Relaxed structures: Pnma Co2Si(100) on I-4 Ti3Ge(100)

4 cells of Co2Si(100) on 2 of Ti3Ge(100), with [02-1] along [010]; the film is strained by +3.5% and −1.3% in the plane and −0.5% along its normal. The learned potential PET-MAD placed the film on the substrate, for up to three pairs of terminations. DFT then relaxed up to 6 Å on each side of the interface, with the rest of the substrate held and the rest of the film rigid, and the same atoms of each slab alone.

The interface (80 Co, 24 Ge, 40 Si and 72 Ti atoms), relaxed in r2SCAN+rVV10:
216
Lattice="0 10.1844 0 -10.2582 0 0 0 0 40.32" pbc="T T F"
Ge -6.371 2.988 7.103
Ge -1.242 2.988 7.103
Ti -8.992 3.464 7.24
Ti -3.863 3.464 7.24
Ti -8.061 9.28 7.911
Ti -2.932 9.28 7.911
Ti -5.132 0.922 8.167
Ti -0.003 0.922 8.167
Ti -6.495 5.325 8.335
Ti -1.365 5.325 8.335
Ge -9.076 5.601 8.65
Ge -3.947 5.601 8.65
Ti -5.174 7.938 8.797
Ti -0.045 7.938 8.797
Ti -7.759 1.835 9.044
Ti -2.63 1.835 9.044
Ti -5.145 3.283 9.709
Ti -0.016 3.283 9.709
Ge -6.596 9.783 9.879
Ge -1.467 9.783 9.879
Ti -7.664 7.296 10.022
Ti -2.535 7.296 10.022
Ti -9.129 9.914 10.471
Ti -4 9.914 10.471
Ti -7.525 4.289 10.757
Ti -2.396 4.289 10.757
Ti -5.316 6.16 10.981
Ti -0.188 6.16 10.981
Ge -8.843 2.163 11.541
Ge -3.714 2.163 11.541
Ti -6.302 1.49 11.633
Ti -1.173 1.49 11.633
Ti -6.32 8.691 12.215
Ti -1.191 8.691 12.215
Ge -8.859 8.039 12.284
Ge -3.73 8.039 12.284
Ti -5.324 3.999 12.756
Ti -0.195 3.999 12.756
Ti -7.499 5.946 12.995
Ti -2.37 5.946 12.995
Ti -9.071 0.285 13.369
Ti -3.942 0.285 13.369
Ti -7.656 2.885 13.777
Ti -2.527 2.885 13.777
Ge -6.534 0.374 14.026
Ge -1.405 0.374 14.026
Ti -5.167 6.967 14.109
Ti -0.038 6.967 14.109
Ti -7.731 8.309 14.787
Ti -2.602 8.309 14.787
Ge -9.098 4.718 14.87
Ge -3.969 4.718 14.87
Ti -10.22 2.207 15.119
Ti -5.091 2.207 15.119
Ti -6.506 4.807 15.527
Ti -1.377 4.807 15.527
Ti -10.063 9.33 15.901
Ti -4.934 9.33 15.901
Ti -7.889 1.093 16.14
Ti -2.76 1.093 16.14
Ge -1.139 7.193 16.516
Ti -8.855 6.599 16.637
Ge -6.273 7.192 16.584
Ti -3.761 6.521 16.666
Ge -6.267 3.001 17.33
Ti -8.845 3.611 17.288
Ge -1.129 2.975 17.358
Ti -3.698 3.559 17.479
Ti -7.728 9.104 17.737
Ti -2.648 8.942 17.774
Ti -4.918 0.776 18.096
Ti -9.79 0.923 18.361
Ti -6.768 5.399 18.437
Ti -1.721 5.559 18.411
Ti -10.205 8.152 18.641
Ti -4.93 8.054 18.671
Ti -2.162 1.137 18.857
Ge -9.435 5.616 18.933
Ge -4.29 5.527 19.148
Ti -7.39 1.928 19.274
Ti -0.495 3.607 19.823
Ti -7.948 7.4 19.926
Ge -6.356 9.611 19.988
Ge -4.012 2.131 20.138
Ge -1.142 9.466 20.431
Ti -2.917 7.142 20.564
Ti -5.722 4.003 20.695
Ti -3.775 9.682 20.933
Ge -9.186 1.968 20.964
Ti -2.877 4.261 21.147
Ti -8.357 4.689 21.104
Ti -5.807 7.039 21.216
Ti -8.688 9.458 21.2
Ti -0.263 6.572 21.262
Ti -1.549 1.756 21.453
Ti -5.912 1.273 21.674
Co -7.318 2.903 22.216
Co -4.505 5.503 22.196
Co -1.868 8.21 22.298
Co -10.142 0.369 22.383
Co -0.889 4.449 22.406
Co -8.425 7.109 22.385
Co -3.697 1.961 22.542
Co -6.317 9.294 22.48
Co -6.898 5.188 23.084
Co -4.255 7.854 23.149
Si -2.548 6.149 23.172
Co -9.615 2.677 23.267
Si -5.262 3.564 23.314
Co -2.052 0.175 23.417
Si -7.978 0.993 23.397
Si -10.174 8.515 23.371
Si -4.249 10.077 23.518
Si -9.093 4.887 23.634
Si -6.433 7.312 23.82
Si -1.462 2.285 23.949
Co -3.039 3.986 23.866
Co -0.472 6.475 23.941
Co -8.158 9.045 24.026
Co -5.793 1.451 24.074
Co -4.802 5.704 24.536
Co -7.465 3.185 24.558
Co -2.217 8.204 24.6
Co -10.011 0.561 24.65
Co -0.652 4.147 24.915
Co -8.321 6.625 24.907
Co -5.786 9.199 24.931
Co -3.379 1.596 24.954
Co -2.432 5.858 25.537
Co -7.594 0.78 25.649
Co -5.032 3.356 25.585
Co -10.105 8.396 25.636
Si -9.288 2.452 25.7
Si -6.694 5.011 25.679
Si -4.105 7.548 25.677
Si -1.592 10.055 25.735
Si -2.848 3.724 26.155
Si -0.284 6.253 26.207
Si -7.957 8.797 26.247
Si -5.426 1.179 26.28
Co -1.196 2.046 26.308
Co -8.858 4.603 26.313
Co -6.265 7.139 26.304
Co -3.738 9.69 26.316
Co -7.1 2.864 26.938
Co -4.514 5.401 26.924
Co -1.956 7.919 26.947
Co -9.669 0.298 26.971
Co -3.565 1.898 27.347
Co -1.008 4.42 27.33
Co -8.688 6.953 27.328
Co -6.119 9.504 27.341
Co -1.797 0.12 27.973
Co -9.49 2.667 27.973
Co -6.926 5.213 27.973
Co -4.361 7.759 27.973
Si -7.8 1 28.086
Si -5.236 3.546 28.086
Si -2.671 6.093 28.086
Si -0.107 8.639 28.086
Si -1.394 2.272 28.577
Si -9.088 4.819 28.577
Si -6.523 7.365 28.577
Si -3.958 9.911 28.577
Co -5.646 1.403 28.706
Co -3.081 3.949 28.706
Co -0.517 6.495 28.706
Co -8.21 9.041 28.706
Co -9.952 0.58 29.325
Co -7.388 3.126 29.325
Co -4.823 5.672 29.325
Co -2.258 8.218 29.325
Co -3.254 1.578 29.713
Co -0.689 4.124 29.713
Co -8.383 6.67 29.713
Co -5.819 9.216 29.713
Co -7.556 0.755 30.36
Si -9.238 2.422 30.416
Co -4.991 3.301 30.36
Si -6.673 4.968 30.416
Co -2.427 5.847 30.36
Si -4.109 7.514 30.416
Co -10.12 8.393 30.36
Si -1.544 10.06 30.416
Si -5.417 1.174 30.983
Co -1.144 2.027 31
Si -2.852 3.72 30.983
Co -8.838 4.573 31
Si -0.288 6.266 30.983
Co -6.273 7.119 31
Si -7.981 8.812 30.983
Co -3.709 9.665 31
Co -9.69 0.329 31.746
Co -7.126 2.875 31.746
Co -4.561 5.421 31.746
Co -1.996 7.968 31.746
Co -3.489 1.803 32.115
Co -0.924 4.349 32.115
Co -8.618 6.895 32.115
Co -6.053 9.441 32.115
Co -1.809 0.135 32.62
Co -9.502 2.681 32.62
Co -6.938 5.227 32.62
Co -4.373 7.773 32.62
Si -7.777 0.973 32.739
Si -5.212 3.519 32.739
Si -2.647 6.065 32.739
Si -0.083 8.611 32.739
Si -1.449 2.327 33.21
Si -9.143 4.873 33.21
Si -6.579 7.419 33.21
Si -4.014 9.965 33.21
Co -5.625 1.378 33.287
Co -3.06 3.924 33.287
Co -0.496 6.47 33.287
Co -8.189 9.016 33.287

The strained slab of Pnma Co2Si(100) alone (80 Co and 40 Si atoms), relaxed in r2SCAN+rVV10:
120
Lattice="0 10.1844 0 -10.2582 0 0 0 0 24" pbc="T T F"
Co -9.893 0.526 6.537
Co -7.329 3.072 6.537
Co -4.764 5.618 6.537
Co -2.2 8.165 6.537
Co -3.598 1.912 6.817
Co -1.031 4.46 6.816
Co -8.727 7.004 6.817
Co -6.16 9.552 6.817
Si -7.803 0.993 7.368
Si -5.239 3.539 7.368
Si -2.674 6.085 7.368
Si -0.109 8.631 7.368
Co -1.803 0.128 7.63
Si -1.466 2.343 7.569
Co -9.498 2.673 7.63
Si -9.158 4.887 7.572
Co -6.932 5.22 7.63
Si -6.595 7.435 7.569
Co -4.368 7.765 7.63
Si -4.029 9.979 7.572
Co -5.684 1.432 8.101
Co -3.119 3.978 8.1
Co -0.555 6.524 8.101
Co -8.248 9.07 8.1
Co -9.956 0.577 8.786
Co -7.392 3.123 8.786
Co -4.827 5.669 8.786
Co -2.263 8.215 8.786
Co -3.258 1.576 9.092
Co -0.694 4.121 9.092
Co -8.387 6.668 9.092
Co -5.823 9.214 9.092
Co -7.579 0.772 9.739
Co -5.014 3.318 9.739
Co -2.45 5.864 9.739
Co -10.143 8.41 9.739
Si -9.268 2.443 9.906
Si -6.703 4.989 9.906
Si -4.139 7.535 9.906
Si -1.574 10.082 9.906
Si -5.406 1.156 10.331
Si -2.842 3.702 10.331
Si -0.277 6.249 10.331
Si -7.971 8.794 10.331
Co -1.178 2.054 10.48
Co -8.871 4.6 10.479
Co -6.307 7.146 10.48
Co -3.742 9.692 10.479
Co -9.653 0.289 11.113
Co -7.089 2.835 11.113
Co -4.524 5.381 11.113
Co -1.96 7.927 11.113
Co -3.577 1.882 11.496
Co -1.013 4.428 11.496
Co -8.706 6.974 11.496
Co -6.142 9.52 11.496
Co -1.806 0.121 12.137
Co -9.499 2.667 12.137
Co -6.935 5.213 12.137
Co -4.37 7.759 12.137
Si -7.809 1 12.25
Si -5.245 3.547 12.25
Si -2.68 6.093 12.25
Si -0.116 8.639 12.25
Si -1.403 2.273 12.741
Si -9.096 4.819 12.741
Si -6.532 7.365 12.741
Si -3.967 9.911 12.741
Co -5.654 1.403 12.87
Co -3.09 3.949 12.87
Co -0.525 6.495 12.87
Co -8.219 9.041 12.87
Co -9.961 0.58 13.489
Co -7.396 3.126 13.489
Co -4.832 5.672 13.489
Co -2.267 8.218 13.489
Co -3.263 1.578 13.877
Co -0.698 4.124 13.877
Co -8.392 6.67 13.877
Co -5.827 9.216 13.877
Co -7.564 0.755 14.525
Co -5 3.301 14.525
Co -2.435 5.847 14.525
Co -10.129 8.393 14.525
Si -9.246 2.422 14.58
Si -6.682 4.968 14.58
Si -4.117 7.514 14.58
Si -1.553 10.06 14.58
Si -5.426 1.174 15.147
Si -2.861 3.72 15.147
Si -0.296 6.267 15.147
Si -7.99 8.813 15.147
Co -1.153 2.027 15.164
Co -8.847 4.573 15.164
Co -6.282 7.119 15.164
Co -3.717 9.665 15.164
Co -9.699 0.329 15.91
Co -7.134 2.876 15.91
Co -4.57 5.422 15.91
Co -2.005 7.968 15.91
Co -3.497 1.803 16.28
Co -0.933 4.349 16.28
Co -8.627 6.895 16.28
Co -6.062 9.441 16.28
Co -1.817 0.135 16.785
Co -9.511 2.681 16.785
Co -6.946 5.227 16.785
Co -4.382 7.774 16.785
Si -7.785 0.973 16.903
Si -5.221 3.519 16.903
Si -2.656 6.065 16.903
Si -0.092 8.611 16.903
Si -1.458 2.327 17.375
Si -9.152 4.873 17.375
Si -6.587 7.419 17.375
Si -4.023 9.965 17.375
Co -5.633 1.378 17.451
Co -3.069 3.924 17.451
Co -0.504 6.47 17.451
Co -8.198 9.016 17.451

The interface (80 Co, 24 Ge, 40 Si and 72 Ti atoms), relaxed in r2SCAN+rVV10:
216
Lattice="0 10.1844 0 -10.2582 0 0 0 0 40.32" pbc="T T F"
Ti -6.516 5.272 7.141
Ti -1.387 5.272 7.141
Ge -9.089 5.41 7.386
Ge -3.96 5.41 7.386
Ti -5.158 7.781 7.517
Ti -0.029 7.781 7.517
Ti -7.563 2.141 7.806
Ti -2.434 2.141 7.806
Ge -6.622 9.838 8.234
Ge -1.493 9.838 8.234
Ti -5.146 3.343 8.492
Ti -0.017 3.343 8.492
Ti -7.67 7.265 8.682
Ti -2.541 7.265 8.682
Ti -9.152 9.943 9.069
Ti -4.023 9.943 9.069
Ti -7.511 4.273 9.508
Ti -2.382 4.273 9.508
Ti -5.322 6.152 9.709
Ti -0.193 6.152 9.709
Ge -8.851 2.115 10.188
Ge -3.722 2.115 10.188
Ti -6.323 1.447 10.26
Ti -1.194 1.447 10.26
Ti -6.351 8.728 10.748
Ti -1.222 8.728 10.748
Ge -8.882 8.06 10.892
Ge -3.753 8.06 10.892
Ti -5.319 4 11.42
Ti -0.19 4 11.42
Ti -7.52 5.961 11.667
Ti -2.39 5.961 11.667
Ti -9.079 0.249 11.987
Ti -3.949 0.249 11.987
Ti -7.656 2.885 12.417
Ti -2.527 2.885 12.417
Ge -6.534 0.374 12.666
Ge -1.405 0.374 12.666
Ti -5.167 6.967 12.749
Ti -0.038 6.967 12.749
Ti -7.731 8.309 13.428
Ti -2.602 8.309 13.428
Ge -9.098 4.718 13.511
Ge -3.969 4.718 13.511
Ti -10.22 2.207 13.759
Ti -5.091 2.207 13.759
Ti -6.506 4.807 14.167
Ti -1.377 4.807 14.167
Ti -10.063 9.33 14.541
Ti -4.934 9.33 14.541
Ti -7.889 1.093 14.78
Ti -2.76 1.093 14.78
Ti -8.881 6.56 15.349
Ti -3.752 6.56 15.349
Ge -6.289 7.216 15.261
Ge -1.16 7.216 15.261
Ti -8.881 3.625 15.92
Ti -3.752 3.625 15.92
Ge -6.289 2.968 16.008
Ge -1.16 2.968 16.008
Ti -7.871 9.095 16.465
Ti -2.737 9.08 16.502
Ti -10.067 0.854 16.684
Ti -4.919 0.853 16.729
Ti -6.545 5.369 17.097
Ti -1.398 5.389 17.09
Ti -10.226 7.992 17.51
Ti -5.047 7.992 17.473
Ge -3.972 5.493 17.669
Ti -7.724 1.848 17.818
Ge -9.178 5.48 17.821
Ti -2.64 1.894 17.857
Ti -0.029 3.145 18.512
Ti -5.164 3.195 18.526
Ge -6.488 9.768 18.606
Ge -1.39 9.835 18.628
Ti -7.651 7.345 18.721
Ti -2.504 7.302 18.931
Ti -9.04 9.995 19.119
Ti -3.94 9.994 19.271
Ti -2.506 4.22 19.458
Ti -7.677 4.144 19.61
Ti -5.343 6.144 19.665
Ti -0.207 6.237 20.113
Ti -1.356 1.546 20.411
Ti -6.36 1.374 20.453
Ge -8.95 1.966 20.488
Ge -3.842 2.094 20.56
Ge -3.882 8.039 20.923
Ge -8.808 8.172 20.86
Ti -0.809 9.274 21.205
Ti -0.346 3.795 21.347
Ti -7.374 6.155 21.313
Ti -5.422 3.989 21.363
Ti -6.359 8.838 21.351
Ti -3.082 5.617 21.676
Co -8.498 0.093 21.892
Co -4.415 0.062 21.939
Co -7.305 2.723 22.092
Co -2.633 3.451 22.122
Co -1.842 7.598 22.117
Co -9.219 5.258 22.208
Co -5.307 6.694 22.454
Co -0.245 1.657 22.553
Co -9.588 7.592 22.985
Si -6.403 0.717 23.125
Co -4.76 2.407 23.06
Co -1.958 10.037 23.145
Si -0.934 5.908 23.291
Co -7.017 4.982 23.355
Si -3.603 8.465 23.376
Si -8.899 3.396 23.467
Si -10.056 9.726 23.692
Si -2.494 1.908 23.776
Si -4.836 4.663 23.764
Si -7.455 7.171 23.752
Co -5.765 8.815 23.846
Co -0.803 3.719 23.913
Co -8.457 1.243 24.007
Co -3.184 6.311 23.983
Co -4.112 0.351 24.474
Co -6.697 2.859 24.509
Co -1.432 8.006 24.484
Co -9.195 5.513 24.556
Co -3.119 3.828 24.828
Co -8.227 8.991 24.818
Co -0.575 1.326 24.912
Co -5.614 6.47 24.906
Co -6.471 0.536 25.482
Si -4.798 2.215 25.616
Co -9.07 3.095 25.647
Co -1.326 5.652 25.552
Co -3.885 8.182 25.61
Si -2.229 9.845 25.629
Si -7.363 4.731 25.684
Si -9.877 7.345 25.655
Si -6.065 8.587 26.118
Si -8.617 0.94 26.206
Co -2.642 1.807 26.246
Si -0.966 3.489 26.176
Co -5.19 4.363 26.236
Si -3.494 6.02 26.197
Co -7.725 6.913 26.244
Co -0.049 9.475 26.243
Co -4.396 0.085 26.869
Co -6.94 2.604 26.883
Co -9.512 5.185 26.907
Co -1.794 7.726 26.881
Co -0.237 1.643 27.293
Co -2.795 4.184 27.267
Co -5.357 6.748 27.29
Co -7.904 9.277 27.271
Co -4.552 2.44 27.915
Co -7.116 4.986 27.915
Co -9.681 7.532 27.915
Co -1.987 10.078 27.915
Si -6.242 0.774 28.029
Si -8.806 3.32 28.029
Si -1.113 5.866 28.029
Si -3.677 8.412 28.029
Si -2.39 2.046 28.52
Si -4.955 4.592 28.52
Si -7.519 7.138 28.52
Si -10.084 9.684 28.52
Co -8.397 1.177 28.648
Co -0.703 3.723 28.648
Co -3.268 6.269 28.648
Co -5.832 8.815 28.648
Co -4.09 0.353 29.267
Co -6.655 2.9 29.267
Co -9.219 5.446 29.267
Co -1.526 7.992 29.267
Co -0.53 1.351 29.656
Co -3.095 3.897 29.656
Co -5.659 6.443 29.656
Co -8.224 8.989 29.656
Co -6.487 0.528 30.303
Co -9.051 3.075 30.303
Co -1.358 5.621 30.303
Co -3.922 8.167 30.303
Si -4.804 2.195 30.359
Si -7.369 4.741 30.359
Si -9.934 7.287 30.359
Si -2.24 9.834 30.359
Si -8.625 0.948 30.925
Co -2.64 1.801 30.942
Si -0.932 3.494 30.925
Co -5.205 4.347 30.942
Si -3.496 6.04 30.925
Co -7.769 6.893 30.942
Si -6.061 8.586 30.925
Co -0.075 9.439 30.942
Co -4.352 0.103 31.688
Co -6.917 2.649 31.688
Co -9.481 5.195 31.688
Co -1.788 7.741 31.688
Co -0.295 1.576 32.058
Co -2.86 4.122 32.058
Co -5.425 6.668 32.058
Co -7.989 9.214 32.058
Co -4.54 2.455 32.563
Co -7.105 5.001 32.563
Co -9.669 7.547 32.563
Co -1.976 10.093 32.563
Si -6.266 0.746 32.681
Si -8.83 3.292 32.681
Si -1.137 5.838 32.681
Si -3.701 8.384 32.681
Co -8.418 1.151 33.229
Si -2.335 2.1 33.153
Co -0.724 3.697 33.229
Si -4.899 4.647 33.153
Co -3.288 6.244 33.229
Si -7.464 7.193 33.153
Co -5.853 8.79 33.229
Si -10.028 9.739 33.153

The interface (80 Co, 24 Ge, 40 Si and 72 Ti atoms), relaxed in r2SCAN+rVV10:
216
Lattice="0 10.1844 0 -10.2582 0 0 0 0 40.32" pbc="T T F"
Ti -10.235 9.218 7.227
Ti -5.106 9.218 7.227
Ge -6.449 7.12 7.447
Ge -1.32 7.12 7.447
Ti -7.636 1.053 7.487
Ti -2.507 1.053 7.487
Ti -9 6.614 7.755
Ti -3.871 6.614 7.755
Ge -6.272 3.044 8.251
Ge -1.143 3.044 8.251
Ti -8.889 3.551 8.376
Ti -3.76 3.551 8.376
Ti -7.885 9.087 8.852
Ti -2.756 9.087 8.852
Ti -10.14 0.812 9.11
Ti -5.011 0.812 9.11
Ti -6.504 5.371 9.348
Ti -1.375 5.371 9.348
Ti -5.129 7.967 9.796
Ti 0 7.967 9.796
Ge -9.097 5.481 10.085
Ge -3.968 5.481 10.085
Ti -7.735 1.853 10.175
Ti -2.606 1.853 10.175
Ti -5.157 3.232 10.841
Ti -0.028 3.232 10.841
Ge -6.561 9.783 10.966
Ge -1.432 9.783 10.966
Ti -7.667 7.294 11.192
Ti -2.537 7.294 11.192
Ti -9.103 9.903 11.628
Ti -3.974 9.903 11.628
Ti -7.489 4.243 11.936
Ti -2.36 4.243 11.936
Ti -5.324 6.186 12.206
Ti -0.195 6.186 12.206
Ge -8.854 2.124 12.686
Ge -3.725 2.124 12.686
Ti -6.317 1.467 12.775
Ti -1.188 1.467 12.775
Ti -6.317 8.717 13.346
Ti -1.188 8.717 13.346
Ge -8.854 8.06 13.434
Ge -3.725 8.06 13.434
Ti -5.324 3.999 13.914
Ti -0.195 3.999 13.914
Ti -7.499 5.946 14.154
Ti -2.37 5.946 14.154
Ti -9.071 0.285 14.528
Ti -3.942 0.285 14.528
Ti -7.656 2.885 14.935
Ti -2.527 2.885 14.935
Ge -6.534 0.374 15.184
Ge -1.405 0.374 15.184
Ti -5.167 6.967 15.267
Ti -0.038 6.967 15.267
Ti -7.731 8.309 15.946
Ti -2.602 8.309 15.946
Ge -9.098 4.718 16.029
Ge -3.969 4.718 16.029
Ti -10.222 2.211 16.279
Ti -5.095 2.195 16.276
Ti -1.389 4.823 16.654
Ti -6.51 4.853 16.71
Ti -10.123 9.349 17.03
Ti -4.915 9.297 17.034
Ti -7.916 1.109 17.248
Ti -2.724 1.086 17.271
Ge -1.132 7.197 17.747
Ti -8.852 6.548 17.907
Ti -3.731 6.513 17.912
Ge -6.252 7.202 17.967
Ti -3.819 3.627 18.346
Ge -6.358 2.978 18.483
Ge -1.209 2.98 18.474
Ti -8.9 3.679 18.477
Ti -8.03 9.095 18.816
Ti -2.664 9.02 18.917
Ti -4.843 0.983 18.962
Ti -9.993 0.953 19.111
Ti -1.396 5.32 19.484
Ti -6.534 5.269 19.77
Ti -0.092 8.092 20.046
Ti -7.716 1.802 20.368
Ge -9.222 5.689 20.391
Ge -3.824 5.033 20.529
Ti -4.537 7.685 20.458
Ge -6.301 9.703 20.525
Ti -2.653 2.467 20.579
Ge -1.487 0.09 20.797
Ti -10.107 3.329 21.045
Ti -5.531 2.959 21.2
Ti -7.465 7.476 21.213
Ti -4.079 0.263 21.489
Ti -8.871 9.861 21.552
Co -7.869 4.198 21.844
Co -2.044 4.178 22.023
Co -5.461 6.041 21.951
Ti -1.419 6.354 21.962
Co -2.588 8.601 22.005
Co -0.192 1.376 22.19
Co -6.784 0.406 22.602
Co -9.474 7.8 22.569
Co -4.084 2.861 22.683
Co -5.185 8.583 22.69
Co -2.533 0.951 23.116
Si -8.433 2.082 23.069
Co -10.193 3.648 23.337
Co -7.637 6.257 23.321
Si -3.615 7.053 23.292
Si -0.809 9.508 23.3
Si -6.024 4.48 23.41
Si -7.291 8.442 23.688
Si -4.74 0.617 23.895
Si -2.018 3.049 23.941
Co -3.779 4.881 23.91
Si -9.75 5.769 23.853
Co -6.333 2.355 23.974
Co -1.305 7.426 24.006
Co -8.943 10.046 23.98
Co -8.087 4.065 24.498
Co -5.554 6.637 24.494
Co -3.079 9.136 24.457
Co -0.43 1.494 24.576
Co -1.408 5.063 24.87
Co -3.93 2.463 24.988
Co -9.105 7.645 24.957
Co -6.596 10.158 24.988
Co -8.307 1.743 25.512
Co -5.721 4.243 25.624
Co -3.18 6.81 25.566
Co -0.597 9.366 25.595
Si -2.294 0.795 25.68
Si -9.968 3.372 25.707
Si -7.402 5.913 25.695
Si -4.875 8.459 25.681
Si -6.148 2.106 26.217
Si -3.554 4.649 26.159
Si -1.01 7.197 26.229
Si -8.71 9.768 26.234
Co -4.468 0.416 26.286
Co -1.877 2.97 26.306
Co -9.574 5.539 26.282
Co -7.028 8.075 26.286
Co -0.106 1.238 26.925
Co -7.822 3.781 26.901
Co -5.259 6.332 26.905
Co -2.693 8.879 26.894
Co -6.851 0.265 27.343
Co -4.283 2.816 27.334
Co -1.728 5.35 27.307
Co -9.413 7.906 27.338
Co -2.52 1.055 27.953
Co -10.214 3.601 27.953
Co -7.649 6.147 27.953
Co -5.085 8.693 27.953
Si -8.524 1.935 28.067
Si -5.959 4.481 28.067
Si -3.394 7.027 28.067
Si -0.83 9.573 28.067
Si -4.682 0.661 28.558
Si -2.117 3.207 28.558
Si -9.811 5.753 28.558
Si -7.246 8.299 28.558
Co -6.369 2.337 28.686
Co -3.804 4.883 28.686
Co -1.24 7.429 28.686
Co -8.933 9.976 28.686
Co -0.417 1.514 29.305
Co -8.111 4.06 29.305
Co -5.546 6.606 29.305
Co -2.982 9.152 29.305
Co -3.977 2.512 29.694
Co -1.413 5.058 29.694
Co -9.106 7.604 29.694
Co -6.542 10.15 29.694
Co -8.279 1.689 30.341
Co -5.714 4.235 30.341
Co -3.15 6.781 30.341
Co -0.585 9.328 30.341
Si -2.267 0.81 30.397
Si -9.961 3.356 30.397
Si -7.396 5.902 30.397
Si -4.832 8.448 30.397
Co -4.432 0.415 30.98
Si -6.14 2.108 30.963
Co -1.867 2.961 30.98
Si -3.575 4.654 30.963
Co -9.561 5.507 30.98
Si -1.011 7.201 30.963
Co -6.996 8.053 30.98
Si -8.705 9.747 30.963
Co -0.155 1.263 31.726
Co -7.849 3.809 31.726
Co -5.284 6.356 31.726
Co -2.72 8.902 31.726
Co -6.776 0.191 32.096
Co -4.212 2.737 32.096
Co -1.647 5.283 32.096
Co -9.341 7.829 32.096
Co -2.532 1.069 32.601
Co -10.225 3.615 32.601
Co -7.661 6.161 32.601
Co -5.096 8.707 32.601
Si -8.5 1.907 32.719
Si -5.935 4.453 32.719
Si -3.371 6.999 32.719
Si -0.806 9.545 32.719
Si -4.737 0.715 33.191
Si -2.173 3.261 33.191
Si -9.866 5.807 33.191
Si -7.302 8.353 33.191
Co -6.348 2.312 33.267
Co -3.783 4.858 33.267
Co -1.219 7.404 33.267
Co -8.912 9.95 33.267
